Relaxed point defects in MgCdSi2As4 (I-4)

Each is one defect in a periodic cell, named by the atoms that it adds and removes. Nearby atoms may have rearranged, and its site needn't be the most stable one. Unless it was free, the lattice is the bulk crystal's, which may come from another functional.

Rb in place of one Cd atom (As24Cd5Mg6RbSi12, charge -1), relaxed in r2SCAN:
48
Lattice="-8.8696 2.9565 -5.4115 -2.9565 8.8696 5.4115 2.9565 8.8696 -5.4115" pbc="T T T"
Cd -5.942 8.897 -8.134
Si -2.885 11.73 -8.132
As -7.46 7.24 -6.707
As -4.48 10.617 -6.744
As -7.553 13.059 -6.679
Si -5.855 5.956 -5.532
Mg -3.053 8.895 -5.401
Si -6 11.863 -5.422
Si -0.076 11.861 -5.33
As -6.417 3.748 -4.843
As -4.644 13.375 -4.181
As 1.176 7.432 -4.051
As -7.165 10.34 -4.062
As -7.172 16.294 -4.132
As -4.702 7.412 -4.032
As -1.334 10.312 -4.048
Rb -8.377 5.464 -3.187
Si -5.841 14.876 -2.827
Cd -3.002 5.897 -2.687
Cd -8.85 11.89 -2.717
Cd -2.996 11.895 -2.712
Si -0.039 14.795 -2.711
Si -5.91 8.932 -2.645
Si -0.095 8.856 -2.634
Cd -2.826 17.683 -2.471
As -7.27 13.646 -1.46
As -10.346 10.117 -1.382
As -4.501 4.196 -1.315
As -1.561 7.606 -1.274
As -7.353 7.703 -1.325
As -4.475 10.228 -1.283
As -1.513 13.584 -1.304
As -4.491 16.06 -1.271
As -1.431 1.766 -1.161
Mg -5.892 6.012 -0.029
Si -8.823 8.901 0.003
Si -3.003 8.938 0.043
Mg -0.043 11.875 0
Si -3.031 14.776 0.044
Mg -0.005 17.635 -0.038
Mg -0.106 5.93 0.12
Mg -6.127 11.843 0.052
As -4.288 13.25 1.349
As -1.811 4.443 1.431
As -4.235 7.422 1.38
As -1.731 10.43 1.38
As -7.5 10.164 1.505
Si -3.004 11.86 2.757

Rb in place of one Cd atom (As24Cd5Mg6RbSi12, charge +1), relaxed in r2SCAN:
48
Lattice="-8.8696 2.9565 -5.4115 -2.9565 8.8696 5.4115 2.9565 8.8696 -5.4115" pbc="T T T"
Cd -6.026 8.798 -8.092
Si -3.102 11.807 -7.754
As -7.367 12.998 -6.862
As -7.469 7.064 -6.651
As -4.55 10.431 -6.576
Si -5.847 5.84 -5.443
Si -6.088 11.741 -5.372
Si -0.039 11.795 -5.402
Si -6.117 17.819 -5.393
Mg -3.034 8.731 -5.319
Mg -2.948 14.781 -5.171
As -6.827 3.823 -4.424
As -1.263 10.225 -4.152
As -4.771 13.286 -4.151
As 1.216 7.355 -4.102
As -7.277 16.239 -4.107
As -7.267 10.24 -3.968
As -4.781 7.345 -3.926
Cd -2.86 11.911 -2.902
Si -5.934 14.806 -2.797
Cd -2.982 5.865 -2.683
Si -0.012 8.814 -2.719
Cd -8.89 11.894 -2.709
Rb -8.017 6.12 -2.585
Si -5.872 8.991 -2.527
As -1.583 1.735 -1.498
As -10.439 10.125 -1.447
As -4.232 10.244 -1.406
As -7.282 13.537 -1.358
As -1.484 13.571 -1.415
As -4.489 16.099 -1.445
As -1.446 7.56 -1.343
As -4.521 4.257 -1.206
As -6.897 8.258 -0.472
Mg 0.036 11.805 -0.221
Mg -0.212 17.665 -0.163
Si -2.996 14.805 -0.093
Si -2.858 8.903 -0.049
Mg -5.827 11.774 -0.04
Mg -0.112 5.83 0.071
As -8.078 10.842 1.112
As -4.086 7.394 1.278
As -1.63 10.434 1.27
As -4.226 13.312 1.292
As -1.738 4.306 1.414
Cd -5.914 8.838 2.476
Si -2.949 5.867 2.602
Si -2.954 11.83 2.631

Rb in place of one Cd atom (As24Cd5Mg6RbSi12, atomic moments summing to 0.5 μB), relaxed in r2SCAN:
48
Lattice="-8.8696 2.9565 -5.4115 -2.9565 8.8696 5.4115 2.9565 8.8696 -5.4115" pbc="T T T"
Cd -5.969 8.824 -8.143
Si -3.007 11.811 -7.96
As -7.436 13.011 -6.873
As -7.462 7.146 -6.704
As -4.517 10.527 -6.698
Si -5.874 5.897 -5.483
Mg -3.041 8.811 -5.417
Mg 2.792 8.813 -5.421
Si -6.068 11.776 -5.438
Si -0.03 11.844 -5.373
Si -5.994 17.794 -5.368
Mg -2.903 14.775 -5.22
As -6.765 3.891 -4.546
As -1.286 10.258 -4.159
As -4.748 13.299 -4.184
As 1.162 7.341 -4.08
As -7.236 16.218 -4.144
As -4.739 7.39 -4.024
As -7.256 10.284 -4.038
Cd -2.888 11.908 -2.868
Si -5.927 14.789 -2.803
Cd -2.999 5.884 -2.717
Rb -8.077 6.017 -2.667
Si -0.079 8.813 -2.714
Cd -8.916 11.862 -2.692
Cd -2.962 17.742 -2.684
Si -5.872 8.981 -2.644
As -4.308 10.257 -1.411
As -7.321 13.544 -1.386
As -1.497 13.569 -1.38
As -4.505 16.032 -1.374
As -1.495 1.751 -1.33
As -4.501 4.247 -1.26
As -1.525 7.585 -1.326
As -10.414 10.136 -1.338
As -6.882 8.142 -0.696
Mg 0.002 11.799 -0.176
Mg -0.128 5.869 0.046
Si -2.953 8.919 -0.02
Mg -5.953 11.75 -0.032
Si -3.033 14.748 -0.041
As -1.672 10.417 1.294
As -4.275 13.247 1.308
As -1.762 4.393 1.436
As -4.176 7.444 1.377
As -7.702 10.401 1.404
Si -2.961 5.925 2.675
Si -2.97 11.824 2.673
